Relaxed structures: Si0.71875Ge0.21875Sn0.0625/Ge on Ge(110)

Each layer is strained to the substrate's lattice, and an alloy is one quasirandom cell.

Bulk Si0.71875Ge0.21875Sn0.0625, strained in its (110) plane (7 Ge, 23 Si and 2 Sn atoms), relaxed in r2SCAN+rVV10:
32
Lattice="7.9903 0 0 0 11.3 0 0 0 7.7704" pbc="T T T"
Si 5.97 9.87 0.943
Si 1.996 4.251 0.967
Si 0.034 5.638 0.99
Si 3.962 5.618 0.959
Ge 2.023 9.838 0.988
Si 3.997 11.263 1.009
Ge 7.988 11.265 0.958
Si 5.994 4.347 1.074
Ge 6.019 8.38 2.817
Ge 0.014 1.493 2.916
Si 3.979 1.465 2.893
Si 2.027 2.873 2.894
Si 5.962 2.872 2.917
Si 0.053 7.037 2.897
Ge 3.937 7.033 2.903
Si 1.97 8.432 2.916
Si 3.88 0.069 4.813
Si 5.99 4.357 4.751
Si 0.016 5.662 4.839
Ge 1.996 9.866 4.838
Si 0.121 0.076 4.864
Si 1.999 4.249 4.862
Si 3.978 5.641 4.871
Sn 5.998 9.928 4.887
Si 0.138 1.388 6.795
Ge 3.862 1.367 6.82
Sn 6.016 2.833 6.792
Si 1.976 2.86 6.819
Si 0.009 7.033 6.819
Si 3.984 7.026 6.815
Si 2.005 8.414 6.798
Si 5.983 8.356 6.901

A superlattice of the two layers (78 Ge, 46 Si and 4 Sn atoms), relaxed in r2SCAN:
128
Lattice="7.9903 0 0 0 11.3 0 0 0 31.5215" pbc="T T T"
Si 4.021 0.015 1.038
Si 2.001 4.261 0.985
Si 5.992 4.259 0.989
Si 0.011 5.594 1.004
Si 3.988 5.583 0.967
Ge 2.025 9.92 1.004
Si 5.964 9.92 0.965
Ge 7.961 11.298 1.001
Ge 6.018 8.372 2.789
Ge 0.018 1.515 2.944
Si 3.978 1.488 2.918
Si 2.029 2.892 2.912
Si 5.963 2.871 2.903
Si 0.047 7.031 2.882
Ge 3.943 7.027 2.89
Si 1.971 8.435 2.881
Si 5.991 4.38 4.721
Si 3.875 0.064 4.808
Si 0.018 5.678 4.836
Ge 1.995 9.855 4.823
Si 0.125 0.072 4.866
Si 1.998 4.266 4.867
Si 3.976 5.654 4.869
Sn 5.998 9.928 4.864
Si 0.14 1.39 6.79
Ge 3.861 1.371 6.805
Sn 6.017 2.838 6.758
Si 1.975 2.865 6.81
Si 0.008 7.042 6.812
Si 3.985 7.035 6.81
Si 2.005 8.417 6.791
Si 5.984 8.365 6.89
Si 1.995 4.256 8.723
Si 0.032 5.64 8.742
Si 3.963 5.621 8.717
Ge 2.023 9.845 8.746
Si 5.968 9.877 8.704
Ge 7.986 11.271 8.723
Si 5.993 4.349 8.82
Si 3.998 11.27 8.762
Si 3.98 1.471 10.637
Si 2.027 2.875 10.644
Si 0.05 7.042 10.643
Ge 6.018 8.388 10.581
Ge 0.012 1.5 10.678
Si 5.96 2.877 10.667
Ge 3.939 7.035 10.66
Si 1.97 8.431 10.669
Si 3.876 0.071 12.547
Si 5.991 4.359 12.506
Si 0.121 0.079 12.622
Si 1.996 4.255 12.6
Si 3.976 5.638 12.625
Si 0.017 5.659 12.572
Ge 1.993 9.875 12.584
Sn 5.996 9.939 12.658
Ge 3.852 1.389 14.529
Sn 6.021 2.814 14.535
Si 1.97 2.861 14.54
Si 0.015 7.048 14.522
Si 3.979 7.048 14.544
Si 1.999 8.418 14.537
Si 0.147 1.383 14.555
Si 5.992 8.334 14.647
Ge 1.991 4.225 16.52
Ge 0.028 5.694 16.524
Ge 3.963 5.683 16.53
Ge 1.995 9.8 16.52
Ge 6 9.842 16.519
Ge 3.971 11.246 16.509
Ge 0.03 11.267 16.495
Ge 5.995 4.326 16.631
Ge 3.998 1.387 18.508
Ge 7.988 1.388 18.507
Ge 1.997 2.804 18.517
Ge 0.007 7.07 18.548
Ge 3.989 7.07 18.547
Ge 5.994 2.822 18.553
Ge 1.997 8.476 18.57
Ge 5.994 8.485 18.556
Ge 4.001 0.008 20.538
Ge 7.985 0.006 20.533
Ge 1.999 4.219 20.525
Ge 3.998 5.635 20.532
Ge 7.988 5.633 20.533
Ge 1.998 9.903 20.549
Ge 5.992 4.213 20.563
Ge 5.992 9.886 20.554
Ge 0 1.411 22.539
Ge 3.996 1.41 22.547
Ge 1.998 2.823 22.54
Ge 0.002 7.05 22.537
Ge 3.993 7.05 22.535
Ge 1.998 8.471 22.537
Ge 5.992 8.465 22.543
Ge 5.993 2.821 22.565
Ge 1.998 4.232 24.546
Ge 0.002 5.647 24.549
Ge 3.993 5.647 24.543
Ge 1.997 9.878 24.54
Ge 5.993 9.879 24.539
Ge 0.001 11.294 24.535
Ge 3.994 11.294 24.548
Ge 5.993 4.235 24.558
Ge 0.002 1.403 26.539
Ge 3.993 7.06 26.542
Ge 1.997 8.476 26.544
Ge 5.993 8.47 26.536
Ge 3.993 1.406 26.555
Ge 1.996 2.824 26.552
Ge 5.995 2.819 26.551
Ge 0.003 7.057 26.553
Ge 5.991 4.236 28.545
Ge 3.997 5.654 28.543
Ge 5.993 9.877 28.533
Ge 7.989 11.297 28.543
Ge 2 4.233 28.561
Ge 7.989 5.656 28.566
Ge 1.998 9.877 28.55
Ge 3.997 11.299 28.563
Ge 7.983 1.423 30.535
Ge 4.005 1.397 30.584
Ge 2.003 2.827 30.575
Ge 5.99 2.851 30.56
Ge 4.003 7.036 30.567
Ge 7.982 7.048 30.594
Ge 2.004 8.463 30.551
Ge 5.984 8.498 30.551
